Relaxed structures: amorphous SiO2/HfO2 with an oxide layer of 50% Sr and 50% Th

Each slab has the added oxide between SiO2 below and HfO2 above. Learned potentials melted, quenched and relaxed it. DFT then relaxed only its middle, for up to 12 steps.

A slab (Hf24O108Si24Sr4Th4), relaxed in r2SCAN:
164
Lattice="10.5 0 0 0 10.5 0 0 0 30" pbc="T T F"
O 8.34 2.939 5.443
O 9.342 5.638 5.682
O 2.795 9.296 5.873
O 4.373 0.968 6.031
O 0.444 3.66 6.041
O 0.24 7.899 6.006
Si 9.357 4.074 6.129
O 2.63 5.498 6.147
O 7.881 7.636 6.403
Si 9.432 7.019 6.55
O 5.598 9.187 6.453
O 2.979 3.093 6.647
O 5.832 3.13 6.571
Si 4.148 9.952 6.578
O 5.072 6.774 6.74
Si 1.552 8.604 6.745
Si 1.805 4.212 6.772
Si 4.413 2.364 6.879
Si 7.42 2.819 6.851
Si 6.339 7.835 7.017
Si 3.541 6.37 7.195
O 8.438 3.956 7.527
O 2.469 7.542 7.61
O 0.802 9.751 7.609
O 7.462 1.465 7.784
O 9.897 6.681 8.09
O 1.189 4.68 8.229
O 3.784 10.035 8.171
O 4.423 2.023 8.467
O 3.766 5.393 8.47
O 6.7 7.83 8.595
Si 0.62 0.262 8.848
O 9.77 1.144 8.835
O 1.883 1.278 8.849
Si 3.447 0.871 9.032
Si 0.252 5.694 9.09
Si 8.202 1.289 9.239
O 7.668 5.528 9.691
O 9.934 4.541 9.944
Si 6.917 6.95 9.948
O 7.521 0.1 10.023
O 7.991 2.701 10.017
Si 3.988 6.235 9.951
O 3.505 7.815 10.09
O 0.675 9.884 10.196
Si 8.404 4.249 10.342
O 0.853 6.567 10.321
O 5.513 6.324 10.443
O 3.646 0.242 10.531
O 5.704 9.079 10.739
Si 4.121 9.135 10.921
O 3.302 5.236 11.009
O 7.777 7.89 10.967
Si 7.328 9.495 11.261
Si 0.131 9.81 11.709
O 9.023 9.952 11.85
Si 0.556 6.718 11.921
O 8.077 4.145 11.957
O 0.486 8.289 12.254
O 9.705 6.033 12.482
O 3.673 9.076 12.462
Si 3.181 5.245 12.618
O 6.798 10.038 12.718
O 0.737 0.303 12.801
O 1.746 6.076 12.865
Sr 2.966 1.158 13.066
Sr 8.055 1.59 13.172
Si 8.839 4.843 13.23
O 2.996 3.783 13.255
O 4.403 5.88 13.497
O 9.848 3.727 13.871
Th 5.423 8.544 13.981
O 7.833 5.266 14.406
Sr 9.775 9.103 14.388
O 4.769 0.171 14.539
O 6.159 2.517 14.539
O 7.531 8.13 14.777
Hf 4.426 4.342 15.034
Th 0.828 5.057 15.207
O 10.224 6.885 15.163
Si 5.122 1.517 15.344
O 3.762 2.415 15.365
O 8.54 0.577 15.654
O 2.858 5.072 15.883
O 4.742 8.102 15.952
Th 8.13 6.681 16.256
Sr 7.709 3.046 16.444
O 5.694 4.807 16.491
O 5.696 1.29 16.843
O 9.71 4.858 16.782
O 9.522 8.894 16.88
Si 8.397 10.111 16.939
O 7.039 9.375 17.379
Th 5.03 8.523 18.083
O 6.513 6.647 18.219
O 8.781 0.399 18.34
O 1.071 6.73 18.391
O 1.05 3.248 18.476
O 3.825 3.348 18.48
O 6.377 3.288 18.517
O 3.842 6.6 18.464
O 3.808 10.489 18.485
O 9.042 3.192 18.631
Hf 5.186 5.025 18.586
O 9.065 6.771 18.567
O 0.896 10.309 18.565
Hf 4.976 1.716 18.711
Hf 10.342 4.98 18.817
Hf 10.492 8.393 18.759
Hf 10.457 1.601 19.013
O 6.538 1.317 20
Hf 2.501 3.346 20.046
Hf 2.547 6.745 20.01
Hf 7.636 6.804 20.008
O 6.615 8.609 20.035
Hf 2.497 10.256 20.043
Hf 7.674 3.279 20.069
Hf 7.754 10.246 20.095
O 6.555 5.086 20.206
O 1.381 8.483 20.224
O 1.329 5.043 20.262
O 1.372 1.556 20.398
O 3.832 8.549 20.423
O 9.187 8.649 20.364
O 3.867 1.61 20.498
O 3.875 5.01 20.488
O 9.08 5.012 20.466
O 9.11 1.505 20.563
O 7.973 3.296 22.144
O 7.974 6.796 22.143
O 7.972 10.297 22.144
O 2.721 3.297 22.153
O 2.723 6.795 22.155
O 2.721 10.298 22.154
O 0 3.293 22.344
O 5.247 3.292 22.349
O 0.001 6.794 22.342
O 5.248 6.791 22.347
O -0.001 10.292 22.345
O 5.247 10.292 22.349
Hf 4.134 1.543 22.641
Hf 9.386 1.542 22.629
Hf 4.134 5.042 22.64
Hf 9.386 5.043 22.628
Hf 4.136 8.542 22.639
Hf 9.387 8.542 22.628
Hf 1.469 3.292 23.736
Hf 6.723 3.291 23.731
Hf 1.469 6.792 23.736
Hf 6.723 6.791 23.73
Hf 1.469 10.291 23.737
Hf 6.723 10.291 23.731
O 2.764 1.545 24.113
O 8.017 1.545 24.101
O 2.764 5.042 24.112
O 8.016 5.044 24.099
O 2.764 8.544 24.11
O 8.015 8.543 24.098
O 0.323 1.542 24.157
O 5.577 1.541 24.162
O 0.322 5.043 24.158
O 5.576 5.042 24.162
O 0.322 8.541 24.159
O 5.576 8.541 24.162

A slab (Hf24O108Si24Sr4Th4), relaxed in r2SCAN:
164
Lattice="10.5 0 0 0 10.5 0 0 0 29" pbc="T T F"
O 6.88 1.986 5.044
O 9.453 3.037 5.033
O 0.9 5.006 5.137
O 8.8 5.603 5.258
O 7.811 8.13 5.279
O 8.746 0.333 5.417
O 3.539 5.602 5.435
O 6.226 5.941 5.537
Si 8.409 1.913 5.62
O 1.839 7.519 5.648
O 4.389 0.881 5.696
O 4.967 3.49 5.742
Si 9.922 4.499 5.653
Si 2.026 5.938 5.901
Si 7.684 6.596 5.88
O 2.057 10.131 5.948
Si 5.539 1.998 5.966
O 10.185 8.838 5.966
Si 8.664 9.329 6.027
Si 4.941 5.082 6.053
Si 1.22 8.806 6.39
Si 3.386 0.126 6.737
O 8.416 2.32 7.191
O 10.035 4.465 7.282
O 3.985 9.291 7.423
O 5.978 1.661 7.512
O 1.813 5.718 7.502
O 7.998 6.759 7.495
O 8.048 9.364 7.547
O 4.933 5.23 7.657
O 3.024 1.074 7.981
O 1.264 8.725 8.012
O 1.68 3.224 8.079
Si 0.859 4.606 8.196
O 5.887 7.891 8.206
Si 7.259 2.281 8.306
Si 7.469 8.053 8.347
Si 4.512 8.521 8.725
Si 2.774 2.363 8.861
O 6.699 3.694 8.939
Si 5.209 4.369 8.989
O 10.236 0.069 9.104
O 4.118 3.199 9.146
O 3.546 7.345 9.282
Si 0.668 9.252 9.405
O 7.885 1.412 9.528
O 0.557 4.972 9.751
O 7.768 8.038 9.895
O 4.925 9.483 9.969
Si 9.221 0.761 10.186
O 2.176 1.883 10.25
O 10.297 8.155 10.223
O 5.02 5.355 10.293
O 1.909 9.668 10.36
Si 3.869 6.511 10.632
O 10.062 1.927 10.949
Si 8.877 8.435 11.014
O 2.537 5.863 11.234
O 8.854 10.077 11.235
Si 1.074 5.129 11.313
Si 1.105 2.14 11.418
Si 5.014 9.153 11.572
O 4.632 7.511 11.682
O 1.321 3.636 11.916
Si 2.172 9.995 11.917
O 3.774 10.06 12.179
O 0.018 5.835 12.291
O 8.475 7.637 12.314
O 6.284 9.545 12.401
O 1.55 0.957 12.454
Sr 6.573 5.64 12.738
O 1.463 9.027 12.944
O 8.6 4.591 13.741
Si 10.003 5.489 13.852
O 5.808 3.583 14.016
Sr 5.165 0.979 14.102
Th 7.756 8.682 14.303
O 0.694 4.625 14.482
O 6.86 6.851 14.688
Hf 1.245 10.109 14.652
O 9.742 6.767 14.847
Hf 7.632 3.194 15.047
O 7.65 1.235 15.131
O 4.077 6.143 15.141
O 5.768 9.418 15.13
O 9.85 9.541 15.107
O 3.091 0.229 15.229
O 0.54 1.419 15.214
O 2.819 3.146 15.585
Hf 4.487 4.311 15.592
O 1.793 8.438 15.725
Hf 0.756 3.204 15.852
Th 4.284 8.204 16.082
O 9.263 3.506 16.218
O 4.953 2.046 16.399
O 6.488 4.137 16.432
Hf 0.012 7.992 16.488
Sr 8.179 5.771 16.764
O 8.391 8.322 16.815
Hf 3.183 1.368 16.955
Th 8.509 0.37 17.222
O 1.434 2.518 17.747
O 4.279 4.552 17.652
O 0.224 6.421 17.723
O 5.6 7.346 17.712
O 0.212 9.682 17.702
O 3.586 9.94 17.749
O 7.408 2.24 18.014
O 6.545 10.007 18.011
Hf 5.545 3.114 18.147
Hf 7.302 8.129 18.691
O 4.117 1.833 18.807
O 9.547 1.414 19.229
O 8.425 6.543 19.168
O 8.687 9.448 19.37
O 9.472 4.047 19.478
Th 4.932 10.302 19.544
Hf 0.659 2.752 19.564
Sr 4.541 6.069 19.551
Hf 10.303 6.077 19.657
Hf 0.064 9.809 19.715
O 6.427 4.067 19.815
Hf 7.994 2.688 19.863
O 1.3 4.61 20.197
O 0.805 7.953 20.163
O 6.048 8.166 20.242
O 1.313 0.935 20.254
O 6.596 1.146 20.309
O 5.073 2.771 21.893
O 10.322 2.766 21.885
O 5.073 6.271 21.892
O 10.321 6.27 21.885
O 5.074 9.773 21.893
O 10.323 9.771 21.889
O 2.353 2.772 22.08
O 7.602 2.773 22.087
O 2.352 6.271 22.085
O 7.602 6.274 22.092
O 2.354 9.77 22.084
O 7.603 9.775 22.087
Hf 1.238 1.02 22.366
Hf 6.488 1.024 22.376
Hf 1.24 4.519 22.367
Hf 6.49 4.523 22.377
Hf 1.24 8.021 22.368
Hf 6.491 8.025 22.375
Hf 3.824 2.771 23.476
Hf 9.078 2.771 23.474
Hf 3.826 6.27 23.477
Hf 9.08 6.271 23.476
Hf 3.826 9.771 23.476
Hf 9.077 9.773 23.476
O 10.376 1.022 23.845
O 10.376 4.519 23.842
O 5.124 8.02 23.848
O 10.376 8.016 23.844
O 2.681 1.023 23.892
O 5.124 1.021 23.852
O 7.932 1.024 23.901
O 2.681 4.521 23.897
O 5.124 4.522 23.851
O 7.934 4.522 23.903
O 2.682 8.022 23.898
O 7.934 8.027 23.902

A slab (Hf24O108Si24Sr4Th4), relaxed in r2SCAN:
164
Lattice="10.5 0 0 0 10.5 0 0 0 30" pbc="T T F"
O 8.882 0.385 5.257
O 0.942 1.291 5.351
O 3.593 0.827 5.484
O 0.524 9.231 5.48
O 6.196 0.616 5.57
O 0.556 6.672 5.712
Si 10.387 0.167 5.837
O 2.601 3.229 5.993
Si 7.65 1.052 6.103
Si 2.325 1.642 6.093
O 7.774 2.646 6.05
O 9.667 4.363 6.208
O 2.803 8.039 6.216
Si 1.197 8.036 6.332
O 5.389 7.23 6.399
Si 4.857 0.524 6.468
O 7.023 5.058 6.473
Si 8.195 3.984 6.829
O 4.294 5.002 6.804
Si 0.125 5.529 6.778
Si 5.708 5.776 7.061
Si 4.173 8.086 7.077
Si 2.924 4.26 7.208
O 4.696 9.592 7.169
O 10.269 0.291 7.448
O 1.544 5.079 7.438
O 7.701 0.554 7.655
O 2.305 1.253 7.697
O 4.858 1.587 7.726
O 9.619 6.216 7.872
O 0.794 8.129 7.93
O 8.339 3.732 8.426
O 8.791 8.791 8.352
Si 8.999 10.402 8.358
Si 3.509 1.893 8.603
O 3.242 3.494 8.613
O 5.988 5.991 8.649
O 3.883 7.493 8.571
Si 9.894 7.629 8.608
Si 4.767 6.565 9.568
O 9.235 0.473 9.843
Si 8.193 3.913 10.046
O 3.702 1.283 10.073
O 3.757 5.506 10.192
O 10.2 7.398 10.158
O 7.667 2.511 10.654
O 9.624 4.25 10.667
O 7.123 4.97 10.762
O 5.602 7.238 10.796
Si 8.225 0.982 11.037
O 6.958 0.112 11.25
O 1.486 4.679 11.275
Si 3.059 4.827 11.492
Si 3.37 1.708 11.633
Si 6.767 6.35 11.605
O 8.032 7.36 11.626
O 3.705 3.333 11.663
Si 9.656 7.441 11.664
O 1.842 1.316 11.865
Si 0.036 4.604 11.97
O 9.201 1.235 12.347
Sr 5.458 9.31 12.394
O 10.088 6.1 12.482
O 10.188 8.685 12.494
Sr 6.055 3.097 12.642
O 4.356 1.088 12.738
O 3.4 5.695 12.771
O 6.246 6.068 13.075
Th 0.585 0.117 13.178
O 10.405 3.63 13.224
O 7.302 9.017 13.911
O 7.858 4.021 14.1
O 7.087 1.339 14.226
Hf 9.01 2.42 14.195
O 4.089 8.358 14.277
Sr 8.393 6.934 14.628
Th 4.309 5.817 14.753
Si 7.535 10.332 14.767
O 0.52 1.756 14.904
O 5.364 3.83 14.875
O 1.794 9.8 14.911
O 9.156 0.101 14.952
Si 3.043 8.86 15.377
O 2.736 4.372 15.487
Sr 4.747 1.444 15.59
O 0.105 5.875 15.639
O 2.392 7.416 15.88
O 9.042 3.089 16.097
Th 0.851 3.724 16.136
Hf 7.101 4.025 16.063
O 6.324 6.037 16.157
O 6.71 10.15 16.155
Si 0.894 7 16.501
O 10.428 8.287 16.543
O 3.765 9.725 16.559
Th 0.053 0.031 16.904
O 6.191 2.626 17.111
O 0.96 1.963 17.747
O 7.877 4.917 17.843
O 1.372 6.285 17.889
O 8.446 0.702 17.996
O 7.915 7.94 18.098
Hf 6.91 9.805 18.122
Hf 6.348 6.425 18.21
O 1.748 9.685 18.242
O 5.325 8.231 18.348
O 3.405 2.677 18.424
O 5.306 0.483 18.6
Hf 3.808 9.598 18.601
O 5.317 4.811 18.794
Hf 5.292 2.816 18.866
O 9.835 9.695 19.33
O 9.945 3.067 19.548
Hf 1.757 2.453 19.591
Hf 8.557 4.461 19.662
O 9.905 5.948 19.688
Hf 9.023 1.188 19.869
Hf 1.443 6.333 19.878
Hf 8.93 7.886 19.889
O 2.906 8.06 19.929
O 2.934 0.626 19.986
O 7.262 2.68 20.045
O 2.217 4.444 20.118
O 7.294 6.303 20.114
Hf 1.214 9.684 20.193
O 7.402 9.682 20.173
O 0.459 1.039 20.537
O 0.385 7.903 20.684
O 4.807 2.691 21.074
O 4.807 9.655 21.246
O 4.761 6.165 21.316
O 8.242 0.994 21.777
O 8.209 4.436 21.753
Hf 3.688 4.456 21.8
O 8.226 7.923 21.803
Hf 3.816 0.899 21.876
O 2.42 2.602 21.862
O 2.346 6.228 21.877
Hf 3.839 7.916 21.877
O 2.376 9.668 21.957
Hf 6.721 2.679 22.14
Hf 6.72 6.182 22.139
Hf 6.721 9.68 22.143
O 5.831 0.929 22.765
O 10.306 2.67 22.796
O 5.832 4.43 22.758
O 10.305 6.175 22.799
O 5.83 7.929 22.766
O 10.305 9.674 22.807
Hf 9.242 0.927 23.512
Hf 9.244 4.428 23.499
Hf 9.243 7.928 23.508
O 2.883 0.926 23.685
Hf 1.556 2.675 23.732
O 2.885 4.429 23.684
Hf 1.557 6.176 23.734
O 2.887 7.928 23.696
Hf 1.558 9.673 23.738
O 8.028 2.677 23.859
O 8.027 6.172 23.855
O 8.026 9.674 23.865
O 0.517 0.928 24.581
O 0.518 4.423 24.572
O 0.516 7.922 24.579

A slab (Hf24O108Si24Sr4Th4), relaxed in r2SCAN:
164
Lattice="10.5 0 0 0 10.5 0 0 0 30" pbc="T T F"
O 8.595 2.858 5.465
O 0.786 3.398 5.641
O 10.207 0.818 5.729
O 5.875 2.416 5.786
O 2.65 5.409 5.803
O 3.262 2.797 5.94
O 3.583 8.041 6.013
O 1.741 9.798 6.005
Si 10.053 2.413 6.067
O 4.184 0.282 6.225
Si 2.167 3.931 6.344
Si 7.246 3.088 6.366
O 9.866 8.601 6.423
Si 4.482 1.883 6.47
Si 0.245 10.005 6.539
O 7.181 4.684 6.649
O 5.073 6.066 6.577
Si 3.532 6.531 6.617
O 7.477 7.368 6.615
Si 3.209 9.513 6.601
Si 6.567 6.095 7.152
Si 8.673 8.107 7.447
O 10.048 2.59 7.677
O 7.49 2.323 7.775
O 2.063 4.099 7.979
O 4.572 2.184 8.059
O 2.935 6.519 8.138
O 0.291 10.341 8.129
O 3.147 9.309 8.203
O 8.343 9.506 8.242
Si 8.811 2.454 8.697
O 8.938 7.068 8.716
O 6.499 6.269 8.773
Si 2.335 5.307 9.049
Si 9.527 10.202 9.139
Si 3.87 2.574 9.495
O 9.007 1.133 9.612
O 2.853 1.252 9.571
Si 3.322 10.178 9.568
O 8.627 3.644 9.787
O 3.419 4.168 9.787
Si 7.65 6.851 9.765
O 4.921 9.969 9.831
O 1.33 5.934 10.083
O 6.942 8.134 10.493
O 10.067 9.426 10.479
O 2.325 9.457 10.635
O 4.883 2.24 10.718
O 8.222 5.924 10.96
Si 5.924 9.391 10.959
Si 8.045 4.287 11.185
O 6.423 4.187 11.297
Si 0.965 9.237 11.437
O 7.022 10.38 11.581
Si 1.459 6.24 11.677
Si 5.33 3.189 11.947
O 0.757 7.682 11.898
O 4.854 8.943 12.107
O 2.987 6.305 12.218
O 0.698 5.032 12.387
O 3.987 3.905 12.488
O 8.649 3.745 12.55
O 0.64 10.108 12.732
Th 8.67 9.484 12.776
O 5.991 2.401 13.196
Si 3.641 5.256 13.305
Si 5.09 9.176 13.697
O 6.608 8.618 13.949
O 8.866 0.761 13.951
Si 0.728 4.617 13.976
O 4.929 5.713 14.14
O 4.928 0.237 14.194
O 0.331 3.062 14.195
Hf 8.658 2.81 14.428
O 2.367 4.899 14.362
Si 5.465 1.742 14.632
O 3.995 8.438 14.625
O 9.004 8.445 14.716
O 10.198 5.558 14.753
Sr 1.367 0.896 14.853
Th 7.349 6.381 14.893
O 7.485 4.251 15.276
O 6.877 1.629 15.444
O 4.341 2.567 15.403
Sr 0.187 7.406 16.131
O 9.287 2.108 16.195
Th 8.493 10.477 16.232
Sr 4.196 4.82 16.315
O 5.852 6.832 16.56
O 0.159 9.96 16.732
Th 4.325 8.689 16.796
O 8.41 6.456 16.875
O 6.404 9.77 17.039
O 2.742 10.246 16.99
O 2.632 6.757 17.247
Sr 7.373 3.001 17.651
Hf 7.113 6.777 18.296
Hf 1.373 10.098 18.428
O 8.292 0.815 18.482
O 6.014 5.002 18.597
O 0.359 1.454 18.651
O 0.367 8.146 18.661
O 8.175 8.527 18.703
O 5.672 1.274 18.765
O 0.816 4.802 18.874
O 5.57 8.219 18.852
Hf 1.796 6.723 19.041
Hf 6.772 10.059 19.095
Hf 1.64 2.864 19.242
O 2.818 8.671 19.291
O 3.558 3.491 19.424
O 2.664 1.067 19.572
O 8.527 6.278 19.842
O 8.74 3.177 19.9
Hf 9.404 1.209 20.17
Hf 4.488 1.531 20.238
Hf 4.906 4.836 20.245
O 3.371 6.275 20.187
Hf 9.512 8.336 20.236
Hf 9.765 4.828 20.325
Hf 4.375 8.115 20.424
O 0.288 10.036 20.527
O 5.322 10.067 20.729
O 8.211 10.082 20.682
O 0.442 6.648 20.817
O 0.641 3.048 20.87
O 5.691 3.09 20.878
O 5.788 6.617 20.861
O 9.748 1.334 22.449
O 4.497 1.328 22.455
O 4.494 4.831 22.453
O 9.742 4.833 22.45
O 4.496 8.331 22.456
O 9.745 8.325 22.453
O 7.025 1.328 22.642
O 7.021 4.828 22.643
O 7.023 8.328 22.644
O 1.773 1.326 22.651
O 1.771 4.828 22.655
O 1.773 8.322 22.654
Hf 0.659 3.077 22.937
Hf 5.907 3.077 22.934
Hf 0.657 6.575 22.943
Hf 5.907 6.578 22.933
Hf 0.66 10.075 22.936
Hf 5.907 10.078 22.937
Hf 3.244 1.325 24.041
Hf 8.494 1.328 24.032
Hf 3.245 4.825 24.041
Hf 8.491 4.827 24.034
Hf 3.244 8.324 24.043
Hf 8.492 8.326 24.035
O 4.537 3.077 24.407
O 9.785 3.08 24.405
O 4.54 6.578 24.409
O 9.786 6.577 24.414
O 4.538 10.08 24.412
O 9.786 10.08 24.403
O 2.096 3.076 24.467
O 7.344 3.077 24.46
O 2.098 6.575 24.473
O 7.345 6.578 24.458
O 2.096 10.074 24.466
O 7.346 10.078 24.461

A slab (Hf24O108Si24Sr4Th4), relaxed in r2SCAN:
164
Lattice="10.5 0 0 0 10.5 0 0 0 29" pbc="T T F"
O 2.804 2.815 5.142
O 8.186 3.61 5.124
O 5.684 2.677 5.29
O 4.209 0.537 5.353
O 9.304 6.249 5.38
O 7.726 0.898 5.508
O 0.268 4.088 5.463
O 0.856 7.983 5.565
Si 4.201 2.12 5.715
Si 7.235 2.443 5.798
Si 9.264 4.665 5.797
O 8.827 8.846 5.806
O 6.186 9.282 5.786
O 3.549 8.567 5.873
Si 1.425 3.113 6.034
Si 9.853 7.605 6.116
Si 4.667 9.713 6.174
Si 7.643 9.903 6.199
O 0.707 1.694 6.428
Si 2.077 8.446 6.549
O 1.689 9.894 7.153
O 4.124 2.274 7.321
O 7.365 2.613 7.42
O 1.978 3.761 7.419
O 8.797 4.752 7.351
Si 0.971 0.713 7.711
O 10.065 7.369 7.743
O 2.145 7.383 7.781
O 4.688 10.034 7.763
O 7.71 10.076 7.81
Si 2.926 2.761 8.288
Si 7.881 3.848 8.338
O 10.11 0.345 8.473
O 1.993 1.491 8.718
Si 0.854 7.152 8.746
O 6.783 4.998 8.871
O 5.633 7.563 8.852
Si 4.843 8.999 9.07
Si 8.668 10.459 9.088
O 3.572 3.341 9.588
O 8.809 3.531 9.584
O 1.072 5.813 9.653
Si 6.11 6.228 9.741
O 3.363 8.716 9.718
O 0.613 8.233 9.877
O 8.076 1.173 9.962
O 5.641 9.849 10.201
O 4.728 5.576 10.287
O 9.018 9.434 10.285
Si 8.487 2.503 10.777
Si 3.994 4.284 10.826
O 6.933 6.728 11.053
Si 10.386 9.039 11.103
Si 1.487 5.798 11.247
Si 2.632 8.76 11.185
O 1.392 9.89 11.321
O 2.595 4.662 11.5
O 7.172 2.891 11.592
O 9.826 2.57 11.685
O 2.149 7.254 11.673
O 4.638 3.189 11.803
Si 5.384 9.858 11.805
Sr 2.469 1.627 12.112
O 3.808 9.47 12.088
O 0.269 5.236 12.178
O 5.572 0.855 12.376
Si 5.915 2.465 12.513
Si 6.543 7.188 12.626
O 10.022 8.63 12.569
O 6.388 8.878 12.582
Si 10.262 3.741 12.856
O 5.126 6.59 13.033
O 0.956 2.928 13.539
O 9.019 4.106 13.738
O 7.651 6.912 13.76
O 6.039 2.841 14.008
O 2.344 0.768 14.223
Sr 10.207 0.449 14.314
O 3.422 4.278 14.377
Sr 10.363 6.937 14.367
O 2.57 7.884 14.715
Th 4.025 6.298 15.047
O 8.258 1.388 15.102
Sr 6.531 10.27 15.216
Th 7.625 3.419 15.507
Th 2.429 2.914 15.596
O 0.403 9.054 15.686
Hf 7.269 6.896 15.846
O 5.535 8.099 15.816
Th 2.56 9.783 15.841
O 5.935 5.192 15.907
O 4.512 1.199 16.014
O 1.056 4.947 16.033
O 8.732 5.44 16.115
O 8.436 8.43 16.166
O 0.984 1.3 16.478
Hf 10.242 4.946 17.496
O 4.17 6.605 17.549
Hf 10.036 8.766 17.49
O 6.4 3.131 17.645
O 9.088 3.164 17.605
O 3.796 3.268 17.626
O 6.394 10.199 17.712
O 3.897 10.008 17.779
O 9.205 0.05 17.868
Hf 5.177 1.4 17.916
O 6.747 6.75 17.851
O 9.832 6.823 18.038
Hf 5.24 4.962 18.12
O 1.391 9.274 18.14
Hf 10.48 1.673 18.211
Hf 5.255 8.339 18.177
O 1.048 3.588 18.396
O 1.521 1.305 19.409
Hf 2.732 3.137 19.383
Hf 7.787 3.223 19.357
Hf 8.105 6.749 19.399
Hf 2.699 10.077 19.397
Hf 7.765 10.248 19.361
O 6.683 1.483 19.515
O 6.704 4.952 19.525
O 6.715 8.472 19.591
O 3.987 1.427 19.653
O 3.999 4.699 19.745
O 9.229 4.927 19.689
O 9.21 8.577 19.699
O 9.215 1.605 19.849
O 4.021 8.562 19.807
O 2.807 3.208 21.459
O 8.057 3.216 21.462
O 2.812 6.714 21.457
O 8.06 6.713 21.463
O 2.81 10.22 21.462
O 8.061 10.213 21.462
O 0.085 3.214 21.658
O 5.335 3.212 21.655
O 0.088 6.712 21.652
O 5.338 6.714 21.659
O 0.087 10.213 21.66
O 5.34 10.214 21.653
Hf 4.221 1.462 21.946
Hf 9.473 1.463 21.946
Hf 4.225 4.963 21.942
Hf 9.472 4.963 21.946
Hf 4.226 8.465 21.944
Hf 9.474 8.462 21.946
Hf 1.559 3.212 23.045
Hf 6.806 3.212 23.046
Hf 1.56 6.711 23.041
Hf 6.81 6.712 23.049
Hf 1.56 10.213 23.047
Hf 6.809 10.213 23.046
O 2.852 1.464 23.421
O 8.101 1.465 23.417
O 2.854 4.962 23.412
O 8.103 4.965 23.421
O 2.854 8.465 23.413
O 8.104 8.463 23.419
O 0.411 1.464 23.473
O 5.66 1.462 23.472
O 0.413 4.965 23.471
O 5.661 4.963 23.47
O 0.413 8.46 23.472
O 5.662 8.466 23.474

A slab (Hf24O108Si24Sr4Th4), relaxed in r2SCAN:
164
Lattice="10.5 0 0 0 10.5 0 0 0 29" pbc="T T F"
O 7.322 1.73 5.185
O 6.641 9.567 5.265
O 9.236 10.458 5.294
O 0.609 8.67 5.41
O 7.77 4.581 5.503
O 7.495 7.1 5.451
Si 7.697 0.242 5.738
O 1.306 0.767 5.654
O 10.034 6.24 5.717
O 2.22 6.694 5.911
O 4.83 7.526 5.853
Si 0.179 10.134 5.949
Si 6.352 8.117 5.997
O 3.028 2.708 6.124
Si 7.357 3.101 6.092
Si 8.454 5.959 6.093
O 4.219 4.967 6.213
Si 0.727 7.261 6.211
Si 3.73 6.478 6.477
O 5.844 3.1 6.709
Si 1.938 1.7 6.826
Si 4.263 3.494 6.88
O 8.655 2.882 7.02
O 7.672 0.173 7.372
O 0.671 2.4 7.627
O 6.643 8.289 7.58
O 0.143 10.117 7.579
O 8.443 6.073 7.726
O 0.541 7.594 7.811
O 2.887 0.908 7.912
O 3.634 6.554 8.075
Si 9.725 2.888 8.208
Si 7.491 9.409 8.381
O 3.903 3.24 8.472
Si 0.024 8.908 8.659
O 10.012 4.357 8.842
O 8.9 8.81 8.914
Si 3.46 1.809 9.137
Si 8.986 5.6 9.215
O 9.348 1.788 9.373
Si 3.682 6.273 9.656
O 6.624 9.864 9.651
O 4.557 0.918 9.871
O 7.62 5.063 9.924
O 0.852 9.272 9.946
O 2.332 2.367 10.148
O 2.547 5.184 10.101
O 5.12 5.75 10.116
O 9.622 6.655 10.274
O 3.252 7.632 10.46
Si 5.646 0.079 10.721
Si 9.371 1.194 10.875
Si 2.345 3.784 10.927
Si 6.472 5.495 10.983
O 8.724 10.271 11.142
O 0.43 0.882 11.514
Si 1.029 9.845 11.451
O 5.075 9.295 11.563
O 0.926 3.979 11.667
Si 3.631 8.595 11.738
O 2.607 9.874 11.742
O 6.269 1.046 11.823
O 6.775 6.876 11.81
O 8.878 2.355 11.881
Th 8.649 8.15 11.906
O 3.555 3.718 12.019
O 6.36 4.304 12.046
Sr 1.314 6.384 12.418
O 0.328 8.774 12.425
O 3.526 7.712 13.06
Th 6.964 2.597 13.195
Th 0.21 2.67 13.376
O 9.327 6.494 13.425
Si 3.287 3.467 13.629
O 2.461 2.049 13.765
O 8.904 3.965 14.033
O 2.156 4.589 14.025
Sr 5.681 7.468 14.14
O 7.795 9.091 14.059
O 4.767 3.575 14.334
O 8.994 1.023 14.383
Si 8.73 5.513 14.563
O 7.097 5.601 14.868
Si 8.658 10.056 15.056
O 6.914 2.654 15.587
O 0.261 2.643 15.664
O 9.98 9.344 15.732
Sr 1.702 0.721 15.79
Hf 5.879 4.345 15.977
O 9.553 5.67 15.956
O 4.507 5.868 16.173
Sr 1.538 4.67 16.264
O 3.089 2.718 16.548
O 7.978 10.483 16.547
Th 8.863 2.365 16.811
O 7.527 4.53 17.457
O 7.992 7.603 17.748
Hf 9.302 9.283 17.747
O 2.661 0.335 17.913
O 10.372 0.616 17.866
O 5.113 3.985 17.937
O 0.022 7.559 17.894
O 10.237 4.097 18.023
Hf 9.143 5.91 17.988
O 5.297 7.829 18.035
O 5.178 0.541 18.067
Hf 4.135 6.046 18.116
Hf 3.887 2.195 18.175
O 2.791 7.615 18.209
O 2.484 4.995 18.575
Hf 3.916 9.344 18.603
O 7.656 2.289 18.939
O 7.777 9.589 19.262
Hf 6.628 4.105 19.373
Hf 6.769 7.705 19.397
Hf 1.173 0.631 19.459
Hf 6.572 0.692 19.516
O 2.386 2.374 19.47
Hf 1.203 7.725 19.503
Hf 1.03 3.977 19.554
O 7.819 5.839 19.622
O 5.258 5.856 19.845
O 10.444 9.33 19.828
O 0.15 5.91 19.944
O 5.291 2.41 19.984
O 2.467 9.409 19.963
O 5.321 9.373 20.049
O 10.473 2.273 20.054
O 1.183 0.615 21.626
O 6.433 0.616 21.615
O 1.182 4.114 21.622
O 6.43 4.118 21.616
O 1.184 7.619 21.621
O 6.432 7.615 21.613
O 3.905 0.619 21.808
O 9.158 0.616 21.816
O 3.901 4.116 21.807
O 9.156 4.118 21.815
O 3.906 7.617 21.815
O 9.154 7.62 21.81
Hf 5.021 2.368 22.095
Hf 10.273 2.367 22.107
Hf 5.019 5.866 22.097
Hf 10.269 5.87 22.101
Hf 5.021 9.368 22.095
Hf 10.273 9.367 22.106
Hf 2.439 0.616 23.207
Hf 7.685 0.615 23.201
Hf 2.435 4.115 23.205
Hf 7.682 4.116 23.202
Hf 2.435 7.616 23.206
Hf 7.682 7.616 23.2
O 1.14 2.368 23.583
O 3.584 2.367 23.624
O 6.389 2.369 23.569
O 8.83 2.366 23.628
O 1.137 5.871 23.573
O 3.579 5.863 23.626
O 6.385 5.867 23.572
O 8.827 5.869 23.625
O 1.143 9.366 23.581
O 3.585 9.37 23.625
O 6.389 9.368 23.569
O 8.831 9.364 23.628
